Relaxed structures from a DFT study of interstitial O at the perfect screw dislocation in Si (Fd-3m)

They can include metastable forms and reference structures, such as a clean host or a free molecule. Learned potentials proposed many of the starting structures, and made any amorphous part.

The defect in the dipole's cell (OSi576), relaxed in r2SCAN:
577
Lattice="20.3435 -18.8596 1.9249 19.8426 18.8596 -1.9245 0 0 15.3992" pbc="T T T"
Si 28.875 9.835 -0.914
Si 26.638 6.729 -0.667
Si 13.28 8.963 -0.691
Si 26.646 9.079 -0.689
Si 13.276 6.608 -0.621
Si 15.501 9.765 -0.551
Si 24.409 13.013 -0.559
Si 17.76 5.87 -0.45
Si 24.424 5.924 -0.484
Si 19.97 9.035 -0.482
Si 22.19 9.844 -0.512
Si 15.502 12.121 -0.533
Si 22.187 12.202 -0.478
Si 17.72 12.928 -0.453
Si 24.428 3.567 -0.359
Si 19.977 6.679 -0.428
Si 22.22 2.76 -0.275
Si 17.788 3.516 -0.306
Si 17.702 15.283 -0.341
Si 19.914 16.101 -0.308
Si 19.856 18.453 -0.079
Si 15.734 0.36 -0.02
Si 39.069 0.38 -0.029
Si 13.57 -0.456 0.054
Si 26.677 -0.373 0.053
Si 5.599 0.446 0.075
Si 34.582 3.451 0.139
Si 5.491 2.789 0.347
Si 30.827 3.724 0.314
Si 24.64 -3.509 0.408
Si 13.502 -2.814 0.366
Si 28.796 0.529 0.356
Si 26.861 -2.701 0.55
Si 7.722 3.511 0.603
Si 11.3 -6.021 0.733
Si 11.317 -3.702 0.652
Si 7.711 5.885 0.701
Si 29.138 -6.668 0.838
Si 29.937 6.852 1.031
Si 9.922 9.017 0.97
Si 29.969 9.165 1.018
Si 9.044 -6.67 1.062
Si 9.925 6.653 1.051
Si 31.352 -5.896 1.171
Si 12.158 9.762 1.187
Si 31.335 -3.517 1.251
Si 27.713 6.037 1.277
Si 25.535 9.859 1.279
Si 25.539 12.222 1.321
Si 6.764 -2.659 1.381
Si 12.207 2.676 1.352
Si 27.531 3.714 1.424
Si 14.408 5.841 1.351
Si 16.631 6.637 1.448
Si 23.311 6.708 1.448
Si 16.626 8.991 1.388
Si 23.311 9.066 1.4
Si 18.845 9.8 1.44
Si 14.373 12.92 1.366
Si 4.546 -3.484 1.499
Si 33.564 -2.78 1.472
Si 14.426 3.483 1.5
Si 21.095 5.9 1.508
Si 18.84 12.155 1.466
Si 21.057 12.964 1.467
Si 10.289 -0.55 1.604
Si 25.414 2.79 1.632
Si 21.117 3.544 1.644
Si 21.035 15.318 1.588
Si 33.464 -0.421 1.71
Si 18.909 2.73 1.654
Si 35.698 0.35 1.838
Si 23.322 -0.394 1.944
Si 2.202 0.416 1.888
Si 12.407 0.352 1.888
Si 18.987 0.38 1.919
Si 25.483 0.426 1.88
Si 16.78 -0.435 1.964
Si 6.683 -0.334 2.02
Si 19.176 -16.127 2.133
Si 35.594 2.694 2.115
Si 21.382 -15.308 2.178
Si 21.27 -3.549 2.219
Si 16.83 -2.787 2.193
Si 21.349 -12.953 2.321
Si 19.081 -6.709 2.342
Si 14.618 -3.589 2.296
Si 23.479 -2.734 2.268
Si 4.368 3.577 2.272
Si 16.876 -12.233 2.366
Si 23.566 -12.148 2.401
Si 16.868 -9.873 2.425
Si 23.563 -9.791 2.439
Si 19.089 -9.065 2.379
Si 14.628 -5.942 2.427
Si 21.299 -5.902 2.353
Si 14.656 -13.056 2.456
Si 25.785 -6.629 2.518
Si 10.154 -2.771 2.519
Si 12.395 -9.079 2.646
Si 25.782 -8.984 2.578
Si 12.413 -6.733 2.646
Si 28.029 -3.493 2.589
Si 8.823 2.869 2.648
Si 28.021 -5.861 2.704
Si 30.823 3.791 2.685
Si 8.716 0.565 2.928
Si 28.777 0.607 2.877
Si 31.061 6.084 2.905
Si 11.059 5.849 3.044
Si 28.853 9.906 2.997
Si 32.502 -6.745 3.093
Si 7.927 -5.855 3.06
Si 7.944 -3.489 3.161
Si 30.237 -2.758 3.204
Si 28.719 2.921 3.249
Si 11.068 3.482 3.184
Si 13.283 6.633 3.233
Si 26.619 6.754 3.245
Si 13.275 8.995 3.161
Si 26.634 9.108 3.205
Si 15.504 9.774 3.289
Si 22.187 9.837 3.338
Si 15.499 12.129 3.297
Si 24.406 13.002 3.283
Si 34.701 -3.577 3.391
Si 17.755 5.862 3.399
Si 24.407 5.943 3.389
Si 19.972 6.673 3.422
Si 19.968 9.029 3.366
Si 22.186 12.194 3.37
Si 17.718 12.934 3.391
Si 36.92 -2.786 3.512
Si 3.4 -2.719 3.477
Si 15.565 2.695 3.484
Si 17.78 3.507 3.543
Si 17.7 15.29 3.498
Si 19.912 16.103 3.538
Si 22.188 2.764 3.618
Si 24.371 3.589 3.554
Si 36.875 -0.431 3.72
Si 32.462 0.4 3.747
Si 3.252 -0.379 3.8
Si 26.751 -0.331 3.756
Si 15.607 0.353 3.839
Si 39.083 0.382 3.792
Si 19.847 18.454 3.783
Si 13.382 -0.46 3.938
Si 20.094 -0.409 3.876
Si 5.415 0.439 3.888
Si 22.28 0.412 3.858
Si 22.504 -16.094 4.077
Si 17.991 -15.351 4.062
Si 17.946 -3.574 4.134
Si 20.156 -2.76 4.115
Si 30.371 -0.538 4.131
Si 34.479 3.498 4.124
Si 13.49 -2.803 4.216
Si 32.23 2.739 4.225
Si 5.489 2.797 4.191
Si 18.003 -12.997 4.262
Si 24.688 -12.93 4.328
Si 20.224 -12.187 4.255
Si 20.214 -9.829 4.305
Si 22.437 -9.022 4.35
Si 15.75 -6.728 4.338
Si 22.432 -6.663 4.303
Si 17.968 -5.928 4.261
Si 24.629 -3.49 4.254
Si 13.507 -12.238 4.448
Si 15.748 -9.084 4.366
Si 24.655 -5.852 4.399
Si 26.848 -2.664 4.373
Si 26.91 -12.149 4.503
Si 13.527 -9.884 4.513
Si 26.909 -9.795 4.518
Si 11.257 -3.519 4.469
Si 7.668 3.687 4.486
Si 11.259 -5.891 4.575
Si 7.671 6.005 4.565
Si 29.143 -6.684 4.69
Si 29.137 -9.043 4.765
Si 9.928 9.024 4.819
Si 9.923 6.667 4.894
Si 29.958 6.784 4.873
Si 29.986 9.117 4.869
Si 9.029 -6.61 4.955
Si 31.395 -6.016 5.003
Si 31.404 -3.694 5.064
Si 27.761 5.931 5.127
Si 12.156 9.775 5.061
Si 25.511 9.893 5.146
Si 6.775 -2.692 5.205
Si 12.219 2.647 5.232
Si 14.408 5.83 5.198
Si 16.627 8.992 5.231
Si 25.52 12.244 5.187
Si 14.386 12.899 5.211
Si 4.554 -3.501 5.337
Si 33.588 -2.791 5.315
Si 27.71 3.555 5.276
Si 16.631 6.634 5.298
Si 23.296 6.719 5.314
Si 23.298 9.075 5.262
Si 18.848 9.8 5.288
Si 18.844 12.157 5.31
Si 21.064 12.968 5.314
Si 8.698 0.532 5.448
Si 14.437 3.468 5.356
Si 21.083 5.906 5.366
Si 21.045 15.325 5.43
Si 18.888 2.732 5.516
Si 25.509 2.794 5.471
Si 21.089 3.552 5.519
Si 33.654 -0.418 5.579
Si 6.578 -0.368 5.724
Si 18.965 0.381 5.75
Si 25.67 0.447 5.703
Si 35.83 0.362 5.697
Si 16.777 -0.438 5.77
Si 23.45 -0.377 5.789
Si 2.21 0.413 5.779
Si 12.304 0.323 5.884
Si 19.144 -16.126 5.953
Si 21.365 -15.316 6.008
Si 16.823 -2.787 6.035
Si 35.654 2.705 5.984
Si 14.613 -3.594 6.143
Si 21.283 -3.535 6.073
Si 23.498 -2.72 6.128
Si 4.372 3.574 6.114
Si 21.352 -12.961 6.166
Si 16.875 -12.214 6.21
Si 19.093 -9.054 6.231
Si 19.088 -6.698 6.195
Si 21.307 -5.891 6.206
Si 14.65 -13.012 6.315
Si 23.571 -12.157 6.25
Si 16.87 -9.857 6.274
Si 23.562 -9.801 6.287
Si 14.629 -5.947 6.269
Si 25.788 -9.017 6.421
Si 12.405 -6.722 6.45
Si 25.782 -6.655 6.36
Si 28.004 -3.502 6.409
Si 8.83 2.755 6.353
Si 31.107 3.494 6.375
Si 12.397 -9.077 6.47
Si 28.007 -5.869 6.545
Si 10.162 -2.879 6.517
Si 30.363 -0.576 6.646
Si 31.128 5.862 6.642
Si 10.269 -0.574 6.788
Si 28.867 9.865 6.841
Si 7.903 -5.83 6.944
Si 30.256 -2.885 6.914
Si 11.041 5.844 6.886
Si 32.501 -6.73 6.987
Si 11.033 3.477 7.006
Si 26.631 6.748 7.05
Si 13.281 8.963 7.005
Si 26.639 9.097 7.028
Si 7.91 -3.473 7.056
Si 28.915 2.78 7.144
Si 13.277 6.608 7.076
Si 15.504 9.76 7.136
Si 15.508 12.113 7.144
Si 34.723 -3.611 7.22
Si 24.422 5.935 7.23
Si 19.966 9.039 7.224
Si 22.186 9.848 7.199
Si 22.183 12.206 7.229
Si 17.724 12.925 7.239
Si 24.404 13.017 7.153
Si 3.42 -2.721 7.319
Si 15.577 2.704 7.35
Si 17.758 5.874 7.256
Si 19.975 6.682 7.282
Si 17.712 15.279 7.344
Si 36.931 -2.795 7.362
Si 17.784 3.52 7.41
Si 24.426 3.58 7.391
Si 19.921 16.098 7.383
Si 32.418 0.317 7.482
Si 22.222 2.766 7.457
Si 36.9 -0.445 7.598
Si 19.872 18.45 7.607
Si 3.384 -0.377 7.657
Si 20.078 -0.407 7.705
Si 26.668 -0.366 7.735
Si 15.735 0.362 7.684
Si 22.283 0.412 7.667
Si 39.087 0.381 7.654
Si 13.571 -0.454 7.758
Si 5.607 0.44 7.771
Si 22.507 -16.092 7.911
Si 18.032 -15.339 7.913
Si 17.94 -3.568 7.981
Si 20.151 -2.757 7.962
Si 28.791 0.542 7.997
Si 5.497 2.785 8.036
Si 34.543 3.47 7.987
Si 18.01 -12.987 8.103
Si 20.229 -12.181 8.098
Si 17.962 -5.925 8.111
Si 24.643 -3.506 8.105
Si 13.503 -2.812 8.069
Si 32.323 2.64 8.13
Si 24.692 -12.931 8.185
Si 20.219 -9.826 8.152
Si 15.747 -9.085 8.219
Si 22.44 -9.021 8.196
Si 15.742 -6.728 8.19
Si 22.435 -6.665 8.152
Si 24.658 -5.864 8.245
Si 26.865 -2.696 8.245
Si 13.517 -12.231 8.295
Si 7.725 3.509 8.297
Si 26.905 -12.13 8.4
Si 13.518 -9.866 8.364
Si 26.906 -9.78 8.395
Si 11.302 -6.016 8.441
Si 11.317 -3.698 8.357
Si 7.711 5.882 8.399
Si 29.141 -6.676 8.534
Si 29.141 -9.038 8.615
Si 9.924 6.65 8.749
Si 30.022 6.66 8.661
Si 9.922 9.013 8.669
Si 30.021 9.024 8.686
Si 9.042 -6.647 8.8
Si 31.358 -5.912 8.868
Si 31.358 -3.54 8.949
Si 27.765 6.006 8.947
Si 12.157 9.755 8.887
Si 25.538 9.859 8.997
Si 25.538 12.223 9.033
Si 33.613 -2.868 9.146
Si 6.762 -2.659 9.097
Si 12.2 2.676 9.055
Si 27.787 3.687 9.052
Si 14.404 5.843 9.052
Si 16.62 9 9.089
Si 23.312 9.067 9.111
Si 18.839 9.805 9.142
Si 14.391 12.873 9.058
Si 4.542 -3.48 9.206
Si 14.418 3.485 9.203
Si 21.101 5.902 9.218
Si 16.626 6.644 9.151
Si 23.319 6.709 9.164
Si 18.834 12.159 9.168
Si 21.05 12.969 9.171
Si 10.286 -0.549 9.31
Si 25.589 2.797 9.299
Si 21.028 15.322 9.291
Si 33.549 -0.543 9.359
Si 18.916 2.733 9.369
Si 21.129 3.545 9.37
Si 35.753 0.332 9.522
Si 23.342 -0.382 9.644
Si 2.214 0.415 9.579
Si 12.405 0.353 9.59
Si 18.988 0.382 9.625
Si 25.51 0.435 9.579
Si 16.781 -0.435 9.667
Si 6.679 -0.334 9.728
Si 19.209 -16.123 9.781
Si 21.406 -15.303 9.845
Si 35.799 2.687 9.771
Si 21.278 -3.542 9.918
Si 16.83 -2.789 9.895
Si 21.351 -12.95 10.014
Si 19.086 -6.703 10.042
Si 14.618 -3.594 9.998
Si 23.489 -2.726 9.967
Si 4.379 3.577 9.96
Si 16.883 -12.224 10.06
Si 23.568 -12.146 10.098
Si 16.872 -9.866 10.124
Si 23.564 -9.789 10.137
Si 19.094 -9.06 10.079
Si 14.629 -5.949 10.129
Si 21.304 -5.896 10.053
Si 14.66 -13.031 10.157
Si 25.789 -6.629 10.215
Si 10.152 -2.771 10.224
Si 31.206 3.453 10.219
Si 12.41 -9.095 10.346
Si 25.784 -8.984 10.276
Si 12.414 -6.746 10.348
Si 28.042 -3.498 10.281
Si 8.814 2.87 10.35
Si 28.026 -5.866 10.399
Si 28.815 0.559 10.518
Si 31.172 5.81 10.505
Si 8.712 0.566 10.633
Si 11.056 5.849 10.745
Si 28.907 9.787 10.685
Si 32.505 -6.756 10.794
Si 7.93 -5.859 10.79
Si 7.944 -3.489 10.881
Si 30.259 -2.781 10.897
Si 28.975 2.849 10.882
Si 11.059 3.483 10.886
Si 13.279 6.633 10.935
Si 26.672 6.71 10.934
Si 13.272 8.995 10.865
Si 26.663 9.068 10.897
Si 15.5 9.774 10.999
Si 22.183 9.841 11.041
Si 15.496 12.128 11.016
Si 24.401 13.005 10.987
Si 34.741 -3.646 11.072
Si 17.75 5.865 11.1
Si 24.448 5.925 11.084
Si 19.968 6.676 11.123
Si 19.963 9.032 11.068
Si 22.18 12.198 11.073
Si 17.714 12.933 11.099
Si 36.941 -2.807 11.206
Si 3.393 -2.715 11.182
Si 15.557 2.693 11.184
Si 17.769 3.509 11.244
Si 24.496 3.57 11.236
Si 17.696 15.289 11.211
Si 19.907 16.104 11.247
Si 22.271 2.764 11.311
Si 36.917 -0.453 11.408
Si 26.784 -0.341 11.445
Si 32.595 0.206 11.367
Si 3.245 -0.375 11.505
Si 15.603 0.351 11.539
Si 39.116 0.374 11.483
Si 19.842 18.454 11.497
Si 13.378 -0.465 11.638
Si 20.107 -0.406 11.576
Si 5.409 0.442 11.592
Si 22.3 0.413 11.56
Si 18.133 -15.341 11.734
Si 32.661 2.522 11.731
Si 34.758 3.488 11.726
Si 22.521 -16.094 11.754
Si 17.951 -3.574 11.834
Si 20.163 -2.758 11.815
Si 30.421 -0.554 11.785
Si 13.487 -2.81 11.917
Si 5.477 2.799 11.896
Si 18.015 -12.991 11.958
Si 24.689 -12.931 12.024
Si 20.233 -12.178 11.954
Si 20.222 -9.822 12.005
Si 22.443 -9.017 12.048
Si 15.752 -6.734 12.04
Si 22.437 -6.659 12.001
Si 17.97 -5.929 11.962
Si 24.639 -3.489 11.95
Si 13.542 -12.254 12.144
Si 15.755 -9.091 12.07
Si 24.66 -5.852 12.097
Si 26.861 -2.671 12.065
Si 26.91 -12.151 12.201
Si 13.536 -9.9 12.219
Si 26.908 -9.797 12.217
Si 11.255 -3.533 12.169
Si 7.66 3.687 12.189
Si 11.262 -5.909 12.274
Si 7.668 6.005 12.266
Si 29.141 -6.691 12.39
Si 29.136 -9.048 12.464
Si 9.925 9.025 12.522
Si 9.055 -6.692 12.647
Si 30.057 6.535 12.583
Si 9.92 6.667 12.596
Si 30.039 8.94 12.557
Si 31.394 -6.031 12.706
Si 31.408 -3.714 12.768
Si 27.806 5.873 12.825
Si 12.154 9.774 12.767
Si 25.524 9.874 12.828
Si 6.768 -2.684 12.909
Si 12.212 2.646 12.931
Si 14.405 5.829 12.899
Si 16.623 8.994 12.94
Si 25.527 12.229 12.875
Si 14.38 12.899 12.94
Si 4.548 -3.498 13.041
Si 33.631 -2.911 12.996
Si 27.911 3.509 12.966
Si 16.627 6.636 13
Si 23.309 6.708 12.998
Si 23.306 9.066 12.951
Si 18.843 9.802 12.99
Si 18.84 12.159 13.016
Si 21.059 12.971 13.017
Si 14.429 3.467 13.054
Si 21.092 5.903 13.056
Si 21.04 15.327 13.138
Si 33.742 -0.587 13.226
Si 8.693 0.534 13.152
Si 18.899 2.73 13.197
Si 25.648 2.779 13.166
Si 21.107 3.547 13.187
O 32.139 2.824 13.264
Si 6.571 -0.362 13.43
Si 35.87 0.329 13.378
Si 18.966 0.378 13.444
Si 25.708 0.433 13.402
Si 16.776 -0.442 13.467
Si 23.474 -0.375 13.487
Si 2.204 0.414 13.488
Si 19.23 -16.133 13.64
Si 12.3 0.322 13.582
Si 35.813 2.687 13.638
Si 21.422 -15.314 13.702
Si 16.82 -2.793 13.733
Si 14.61 -3.604 13.842
Si 21.291 -3.533 13.771
Si 23.509 -2.719 13.825
Si 4.365 3.576 13.827
Si 21.36 -12.959 13.865
Si 16.882 -12.217 13.921
Si 23.576 -12.154 13.949
Si 19.098 -9.053 13.933
Si 19.091 -6.697 13.896
Si 21.311 -5.889 13.905
Si 14.664 -13.038 14.02
Si 16.877 -9.86 13.979
Si 23.565 -9.799 13.987
Si 14.625 -5.961 13.969
Si 25.79 -9.017 14.12
Si 12.401 -6.746 14.15
Si 25.782 -6.656 14.06
Si 28 -3.506 14.107
Si 8.824 2.757 14.057
Si 12.4 -9.108 14.169
Si 28.005 -5.871 14.244
Si 10.162 -2.883 14.212
Si 30.348 -0.571 14.312
Si 10.267 -0.577 14.484
Si 7.911 -5.852 14.614
Si 30.245 -2.877 14.602
Si 11.04 5.845 14.587
Si 31.103 5.857 14.601
Si 32.497 -6.731 14.696
Si 7.913 -3.489 14.739
Si 11.03 3.477 14.707
Si 32.526 2.494 14.843
Si 34.71 -3.609 14.967
Si 3.414 -2.717 15.023
Si 32.478 0.178 15.038
Si 15.579 2.702 15.04
Si 36.92 -2.796 15.079
Si 28.776 2.801 15.079
Si 36.881 -0.445 15.32
Si 3.376 -0.374 15.365
Si 20.078 -0.41 15.399
Si 22.284 0.407 15.356
Si 22.5 -16.092 15.636
Si 18.141 -15.342 15.597
Si 17.938 -3.573 15.679
Si 20.15 -2.761 15.658
Si 18.022 -12.993 15.807
Si 20.236 -12.18 15.801
Si 17.958 -5.931 15.81
Si 24.69 -12.929 15.888
Si 20.223 -9.825 15.854
Si 15.738 -9.098 15.922
Si 22.443 -9.021 15.897
Si 15.738 -6.738 15.891
Si 22.434 -6.666 15.852
Si 24.656 -5.866 15.945
Si 13.492 -12.265 16.025
Si 26.904 -12.128 16.102
Si 13.506 -9.89 16.069
Si 26.905 -9.778 16.096
Si 29.14 -9.033 16.317
